Relaxed crystal structures

YGeO (P4/nmm), relaxed in r2SCAN:
{"group": "P4/nmm", "origin": 2, "cell": {"a": 3.83, "c": 7.496}, "sites": [["Y", "2c", 0.25, 0.25, 0.1472], ["Ge", "2c", 0.25, 0.25, 0.5561], ["O", "2a", 0.75, 0.25, 0]]}

YGeO (P21/m), relaxed in r2SCAN:
{"group": "P2_1/m", "cell": {"a": 3.886, "b": 3.889, "c": 7.347, "beta": 81.39}, "sites": [["Y", "2e", 0.2063, 0.25, 0.1502], ["Ge", "2e", 0.3516, 0.25, 0.5801], ["O", "2e", 0.7471, 0.25, 0.0019]]}

LaSiO (P4/nmm), relaxed in r2SCAN:
{"group": "P4/nmm", "origin": 2, "cell": {"a": 3.881, "c": 8.254}, "sites": [["La", "2c", 0.25, 0.25, 0.157], ["Si", "2c", 0.25, 0.25, 0.5485], ["O", "2a", 0.75, 0.25, 0]]}

PbLaO (P4/nmm), relaxed in r2SCAN:
{"group": "P4/nmm", "origin": 2, "cell": {"a": 4.158, "c": 8.418}, "sites": [["La", "2c", 0.25, 0.25, 0.1392], ["Pb", "2c", 0.25, 0.25, 0.579], ["O", "2a", 0.75, 0.25, 0]]}

ScSnO (P4/nmm), relaxed in r2SCAN:
{"group": "P4/nmm", "origin": 2, "cell": {"a": 3.834, "c": 7.147}, "sites": [["Sc", "2c", 0.25, 0.25, 0.1251], ["Sn", "2c", 0.25, 0.25, 0.5825], ["O", "2a", 0.75, 0.25, 0]]}
